Relaxed structures from a DFT study of one Bi atom on free-standing graphene with a six-atom hole (one ring) whose 6 rim atoms each carry one F

They can include metastable forms and reference structures, such as a clean host or a free molecule. Learned potentials proposed many of the starting structures, and made any amorphous part.

A slab (BiC66F6, net moment 1 μB), relaxed in r2SCAN+rVV10:
73
Lattice="14.7285 0 0 -7.3642 12.7552 0 0 0 14" pbc="T T F"
F 1.486 0.821 5.218
F 13.243 0.822 5.201
F 7.366 10.995 5.55
C 2.541 1.45 5.736
C 12.186 1.451 5.715
C -1.227 4.959 5.823
C 1.225 4.959 5.828
C -0.001 5.665 5.798
C -2.456 7.078 5.847
C -0.001 7.081 5.767
C 2.454 7.077 5.847
C -1.227 7.787 5.78
C 1.225 7.786 5.778
C -1.224 9.2 5.781
C 1.222 9.2 5.775
C -0.001 9.911 5.754
C -0.001 11.332 5.792
C -1.221 12.043 5.85
C 1.219 12.043 5.839
C 11.027 0.711 5.928
C 2.466 2.828 5.933
C 12.261 2.828 5.915
C -1.227 3.548 5.945
C -2.46 5.664 5.862
C 2.458 5.664 5.868
C -2.449 9.909 5.867
C 2.447 9.909 5.855
C -2.44 11.322 5.868
C 2.439 11.323 5.851
C 3.7 0.711 5.952
C 6.143 0.702 5.974
C 8.583 0.702 5.962
C 4.92 1.42 6.02
C 7.363 1.413 6.006
C 9.806 1.42 6
C 4.915 2.834 6.04
C 9.812 2.834 6.023
C 1.225 3.548 5.954
C 3.689 3.538 6.022
C 11.037 3.538 6.005
C 3.681 4.957 5.998
C 11.045 4.958 5.987
C -3.679 7.785 5.965
C 3.677 7.785 5.962
C -3.669 9.203 5.994
C 3.667 9.203 5.983
C -3.655 12.031 6.022
C 3.653 12.031 5.999
C 7.363 2.834 6.06
C 6.141 3.546 6.069
C 8.585 3.546 6.061
C 6.136 4.958 6.1
C 8.59 4.958 6.095
C 4.904 5.663 6.065
C 7.363 5.671 6.129
C 9.822 5.664 6.059
C 4.898 7.078 6.083
C 9.828 7.078 6.083
C -0.002 2.934 6.199
C 7.363 7.08 6.19
C 6.124 7.787 6.212
C 8.602 7.787 6.214
C -4.879 9.907 6.25
C 4.877 9.908 6.237
C 6.105 9.187 6.332
C 8.622 9.186 6.337
C 7.363 9.92 6.418
C -4.772 11.3 6.389
C 4.77 11.301 6.37
F -0.005 1.752 6.817
F -5.743 11.979 7.012
F 5.738 11.982 6.997
Bi 7.353 10.12 8.799

A slab (BiC66F6, net moment 1 μB), relaxed in r2SCAN+rVV10:
73
Lattice="14.7285 0 0 -7.3642 12.7552 0 0 0 14" pbc="T T F"
F 1.509 0.874 4.568
F 13.218 0.874 4.566
F 7.364 11.012 4.565
C 2.545 1.471 5.157
C 12.182 1.471 5.156
C -0.001 7.093 5.229
C -1.227 7.797 5.227
C 1.225 7.797 5.226
C -1.223 9.21 5.229
C 1.222 9.21 5.227
C 7.363 9.816 5.155
C -0.001 9.92 5.226
C -1.226 4.97 5.3
C 1.225 4.97 5.3
C -2.461 5.673 5.338
C -0.001 5.675 5.268
C 2.459 5.673 5.337
C -2.458 7.086 5.285
C 2.457 7.085 5.283
C -3.683 7.79 5.338
C 3.682 7.79 5.336
C -3.675 9.21 5.3
C 3.673 9.21 5.297
C -2.452 9.92 5.268
C 2.45 9.919 5.265
C -2.449 11.333 5.3
C -0.001 11.342 5.283
C 2.448 11.333 5.297
C -1.223 12.051 5.337
C 1.222 12.051 5.336
C 3.693 0.719 5.393
C 11.034 0.718 5.391
C 2.468 2.842 5.394
C 12.259 2.841 5.393
C -1.227 3.558 5.41
C 1.225 3.558 5.41
C 6.138 9.198 5.391
C 8.589 9.198 5.392
C -4.898 9.916 5.409
C 4.896 9.916 5.406
C -3.672 12.04 5.41
C 3.67 12.039 5.406
C 6.141 0.706 5.484
C 8.586 0.706 5.483
C 4.915 1.424 5.517
C 7.363 1.415 5.54
C 9.812 1.424 5.515
C 3.689 3.547 5.517
C 11.038 3.546 5.517
C 3.681 4.967 5.484
C 11.046 4.967 5.485
C 4.906 5.672 5.54
C 9.821 5.672 5.541
C 4.903 7.085 5.483
C 9.824 7.085 5.485
C 6.138 7.787 5.515
C 8.589 7.788 5.516
C 4.913 2.838 5.553
C 7.364 2.837 5.599
C 9.814 2.838 5.552
C 0 2.937 5.634
C 6.141 3.547 5.597
C 8.586 3.547 5.596
C 6.138 4.96 5.599
C 8.589 4.96 5.599
C 7.363 5.665 5.596
C 7.363 7.082 5.552
C -4.823 11.288 5.632
C 4.821 11.288 5.629
F -0.001 1.729 6.201
F -5.869 11.892 6.199
F 5.867 11.892 6.196
Bi 7.327 12.692 9.435

A slab (BiC66F6, net moment 1 μB), relaxed in r2SCAN+rVV10:
73
Lattice="14.7285 0 0 -7.3642 12.7552 0 0 0 14" pbc="T T F"
F 13.251 0.851 5.047
F 1.415 0.833 5.164
F 7.349 11.11 5.168
C 12.176 1.471 5.542
C -0.017 5.681 5.546
C -2.476 7.093 5.524
C -0.016 7.099 5.478
C -1.243 7.803 5.464
C 1.21 7.803 5.482
C -1.24 9.217 5.465
C 1.207 9.217 5.478
C -2.467 9.925 5.525
C -0.017 9.927 5.464
C 2.434 9.926 5.546
C -0.018 11.35 5.523
C 2.513 1.46 5.624
C -1.245 4.98 5.582
C 1.207 4.974 5.611
C -2.48 5.681 5.589
C 2.442 5.678 5.626
C 2.442 7.092 5.557
C -3.7 7.798 5.59
C 3.666 7.798 5.627
C -3.691 9.218 5.577
C 3.658 9.219 5.612
C 7.354 9.846 5.627
C -2.466 11.339 5.576
C 2.427 11.34 5.582
C -1.241 12.058 5.588
C 1.203 12.059 5.588
C 6.125 0.712 5.739
C 8.567 0.715 5.733
C 11.015 0.725 5.728
C 12.242 2.85 5.728
C 11.027 4.975 5.735
C 9.808 7.091 5.741
C 3.682 0.712 5.767
C 4.9 1.427 5.81
C 7.346 1.423 5.78
C 9.792 1.433 5.79
C 2.444 2.842 5.786
C 4.895 2.843 5.838
C 7.345 2.845 5.838
C 9.794 2.846 5.81
C -1.249 3.576 5.752
C 1.204 3.567 5.793
C 3.671 3.552 5.832
C 6.122 3.554 5.849
C 8.566 3.555 5.834
C 11.017 3.556 5.791
C 3.664 4.972 5.773
C 8.571 4.968 5.839
C 4.889 5.678 5.812
C 9.803 5.679 5.782
C 4.888 7.093 5.773
C 7.348 7.092 5.839
C 6.122 7.797 5.833
C 8.576 7.795 5.812
C 6.123 9.214 5.788
C 8.587 9.207 5.769
C -4.898 9.932 5.775
C 4.875 9.926 5.795
C -3.688 12.027 5.774
C 3.641 12.046 5.752
C 6.12 4.968 5.856
C 7.346 5.673 5.85
C -0.03 2.976 6.044
C 4.77 11.29 6.046
C -4.851 11.302 6.05
F -0.066 1.818 6.723
F 5.754 11.901 6.726
Bi -6.096 12.022 7.806
F -4.623 11.189 8.953

A slab (BiC66F6, net moment 1 μB), relaxed in r2SCAN+rVV10:
73
Lattice="14.7285 0 0 -7.3642 12.7552 0 0 0 14" pbc="T T F"
F 13.267 0.883 5.115
F 7.302 10.922 5.085
F 1.432 0.839 5.43
C 12.188 1.49 5.616
C -1.222 4.987 5.745
C -2.456 5.687 5.733
C -2.447 7.096 5.691
C 0.007 7.107 5.706
C -1.219 7.81 5.663
C -1.216 9.226 5.673
C 1.229 9.228 5.733
C -2.443 9.932 5.733
C 0.004 9.938 5.688
C -0.006 11.36 5.737
C 11.028 0.744 5.812
C 12.256 2.864 5.827
C 0.005 5.691 5.76
C -3.673 7.798 5.76
C 1.232 7.814 5.752
C -3.656 9.21 5.777
C 2.453 9.938 5.814
C -2.454 11.347 5.811
C 2.436 11.352 5.777
C -1.231 12.067 5.816
C 1.214 12.071 5.771
C 8.58 0.731 5.886
C 2.528 1.472 5.888
C 9.805 1.45 5.899
C 9.807 2.864 5.92
C -1.233 3.583 5.895
C 11.032 3.569 5.896
C 1.227 4.985 5.858
C 11.045 4.985 5.859
C 2.46 5.692 5.912
C 9.822 5.69 5.923
C 2.459 7.105 5.862
C 9.832 7.1 5.898
C 3.653 12.064 5.893
C 3.692 0.72 6.028
C 6.137 0.725 5.963
C 7.359 1.44 5.965
C 2.458 2.855 6.05
C 7.359 2.861 6.025
C 1.217 3.576 6.031
C 8.58 3.575 5.983
C 8.588 4.987 6.006
C 3.684 7.817 5.975
C 8.606 7.814 6.022
C 3.675 9.234 5.96
C 8.635 9.203 6.047
C -4.863 9.907 5.993
C -3.686 12.033 6.011
C 4.913 1.438 6.063
C 4.909 2.856 6.095
C 3.686 3.567 6.104
C 6.137 3.572 6.084
C 3.683 4.989 6.061
C 6.136 4.987 6.113
C 4.908 5.7 6.106
C 7.363 5.702 6.083
C 4.908 7.12 6.107
C 7.368 7.113 6.112
C -0.027 2.98 6.231
C 6.141 7.842 6.187
C 4.894 9.942 6.173
C 7.408 9.993 6.175
C -4.84 11.288 6.242
C 6.137 9.251 6.255
C 4.767 11.333 6.251
F 5.754 12.039 6.841
F -0.092 1.819 6.905
Bi -6.514 11.647 7.699
F -5.626 10.266 8.915

A slab (BiC66F6, net moment 1 μB), relaxed in r2SCAN+rVV10:
73
Lattice="14.7285 0 0 -7.3642 12.7552 0 0 0 14" pbc="T T F"
F 1.507 0.888 4.787
F 13.226 0.888 4.785
F 7.366 11.033 4.755
C 7.366 9.831 5.331
C 2.546 1.486 5.371
C 12.186 1.486 5.369
C 0.002 7.108 5.431
C -1.224 7.812 5.428
C 1.227 7.812 5.427
C -1.221 9.225 5.43
C 1.224 9.225 5.429
C 0.002 9.935 5.429
C -1.224 4.984 5.507
C 1.227 4.984 5.507
C -2.458 5.687 5.539
C 0.002 5.69 5.473
C 2.461 5.687 5.539
C -2.456 7.1 5.482
C 2.459 7.1 5.482
C -3.681 7.805 5.529
C 3.684 7.805 5.528
C -3.672 9.225 5.492
C 3.676 9.225 5.49
C -2.449 9.934 5.467
C 2.452 9.934 5.466
C -2.448 11.348 5.503
C 2.451 11.348 5.501
C 0.002 11.357 5.487
C -1.221 12.066 5.542
C 1.224 12.066 5.541
C 3.695 0.733 5.603
C 11.037 0.733 5.6
C 2.47 2.857 5.605
C 12.262 2.857 5.603
C -1.224 3.574 5.622
C 1.228 3.574 5.623
C 6.141 9.212 5.568
C 8.591 9.212 5.569
C -4.896 9.93 5.598
C 4.899 9.93 5.596
C -3.67 12.054 5.616
C 3.673 12.053 5.613
C 6.143 0.721 5.689
C 8.589 0.721 5.688
C 4.917 1.438 5.723
C 7.366 1.429 5.743
C 9.815 1.438 5.721
C 3.692 3.562 5.722
C 11.04 3.561 5.72
C 3.684 4.982 5.685
C 11.049 4.982 5.684
C 4.908 5.687 5.733
C 9.823 5.687 5.733
C 4.906 7.099 5.67
C 7.366 7.096 5.729
C 9.826 7.099 5.671
C 6.141 7.802 5.692
C 8.591 7.802 5.693
C 4.915 2.853 5.756
C 7.366 2.852 5.798
C 9.817 2.852 5.755
C 6.143 3.561 5.795
C 8.589 3.561 5.794
C 6.14 4.975 5.791
C 8.592 4.975 5.791
C 7.366 5.679 5.783
C -4.822 11.301 5.835
C 4.825 11.3 5.832
C 0.002 2.953 5.852
F 0.002 1.75 6.426
F -5.868 11.898 6.407
F 5.871 11.898 6.405
Bi 7.321 9.288 9.245

A slab (BiC66F6, net moment 1 μB), relaxed in r2SCAN+rVV10:
73
Lattice="14.7285 0 0 -7.3642 12.7552 0 0 0 14" pbc="T T F"
F 7.352 9.613 5.031
Bi 7.363 11.297 6.189
F 1.541 0.97 7.283
F 13.189 0.967 7.293
C 7.365 9.851 7.936
C 2.564 1.515 7.962
C 12.168 1.514 7.972
C -1.222 9.229 8.149
C 1.225 9.229 8.15
C 0.001 9.938 8.145
C 3.694 0.74 8.209
C 11.037 0.74 8.219
C -1.224 4.991 8.221
C 1.227 4.992 8.217
C 0.001 5.696 8.198
C -2.456 7.104 8.219
C 0.001 7.114 8.168
C 2.459 7.104 8.217
C -1.225 7.816 8.162
C 1.227 7.816 8.161
C -3.675 9.225 8.181
C 3.677 9.224 8.183
C 6.156 9.206 8.214
C 8.574 9.206 8.212
C -4.904 9.921 8.221
C -2.452 9.937 8.158
C 2.454 9.937 8.161
C 4.906 9.921 8.226
C -2.45 11.352 8.166
C 0.001 11.36 8.191
C 2.453 11.352 8.172
C -3.678 12.059 8.212
C -1.223 12.068 8.229
C 1.225 12.068 8.233
C 3.68 12.058 8.221
C 2.475 2.869 8.257
C 12.257 2.869 8.265
C -1.225 3.578 8.288
C 1.228 3.579 8.283
C -2.458 5.692 8.272
C 2.461 5.693 8.268
C -3.682 7.806 8.255
C 3.684 7.806 8.254
C 6.141 0.723 8.378
C 8.59 0.723 8.382
C 4.914 1.441 8.392
C 9.817 1.441 8.4
C 3.694 3.568 8.423
C 11.038 3.568 8.431
C 3.683 4.988 8.412
C 11.048 4.987 8.418
C 4.906 7.102 8.403
C 9.825 7.102 8.404
C 6.141 7.804 8.412
C 8.59 7.804 8.411
C -4.842 11.307 8.369
C 4.844 11.307 8.377
C 7.365 1.43 8.45
C 0.002 2.947 8.474
C 4.915 2.855 8.458
C 7.365 2.853 8.522
C 9.817 2.854 8.465
C 6.143 3.563 8.524
C 8.588 3.563 8.527
C 6.139 4.977 8.533
C 8.592 4.977 8.535
C 4.908 5.69 8.472
C 7.365 5.681 8.529
C 9.823 5.69 8.476
C 7.365 7.098 8.464
F -5.935 11.942 8.829
F 5.936 11.94 8.84
F 0.004 1.706 8.969

A slab (C66F6), relaxed in r2SCAN+rVV10:
72
Lattice="14.7285 0 0 -7.3642 12.7552 0 0 0 14" pbc="T T F"
F 1.506 0.871 6.183
F 13.222 0.871 6.183
F 7.364 11.017 6.182
C 2.544 1.471 6.766
C 12.183 1.47 6.765
C -0.001 5.674 6.841
C -0.001 7.092 6.79
C -1.227 7.797 6.788
C 1.225 7.796 6.788
C -1.224 9.211 6.79
C 1.222 9.211 6.79
C 7.363 9.817 6.765
C -2.452 9.92 6.841
C -0.001 9.921 6.788
C 2.45 9.92 6.84
C -1.226 4.969 6.883
C 1.225 4.969 6.882
C -2.461 5.672 6.919
C 2.46 5.672 6.919
C -2.459 7.085 6.857
C 2.458 7.085 6.856
C -3.684 7.79 6.919
C 3.682 7.79 6.918
C -3.676 9.211 6.883
C 3.674 9.211 6.881
C -2.45 11.334 6.883
C -0.001 11.343 6.856
C 2.448 11.334 6.881
C -1.224 12.051 6.919
C 1.222 12.052 6.918
C 3.693 0.718 6.997
C 11.034 0.718 6.995
C 2.467 2.842 6.997
C 12.26 2.842 6.996
C -1.226 3.559 7.007
C 1.225 3.559 7.008
C 6.138 9.198 6.996
C 8.589 9.198 6.997
C -4.897 9.916 7.008
C 4.895 9.916 7.006
C -3.672 12.039 7.008
C 3.669 12.039 7.006
C 6.141 0.706 7.079
C 8.586 0.706 7.078
C 4.915 1.424 7.119
C 7.363 1.414 7.139
C 9.812 1.424 7.118
C 3.689 3.547 7.119
C 11.038 3.547 7.118
C 3.681 4.967 7.079
C 11.046 4.967 7.079
C 4.905 5.672 7.14
C 9.822 5.672 7.14
C 4.903 7.085 7.079
C 9.824 7.085 7.079
C 6.138 7.788 7.118
C 8.589 7.788 7.118
C 4.913 2.838 7.158
C 7.364 2.837 7.206
C 9.815 2.838 7.158
C 0 2.939 7.239
C 6.141 3.547 7.205
C 8.586 3.547 7.205
C 6.137 4.961 7.207
C 8.59 4.961 7.207
C 7.363 5.665 7.205
C 7.363 7.083 7.158
C -4.821 11.288 7.238
C 4.819 11.287 7.237
F -0.001 1.738 7.818
F -5.862 11.888 7.818
F 5.859 11.887 7.817
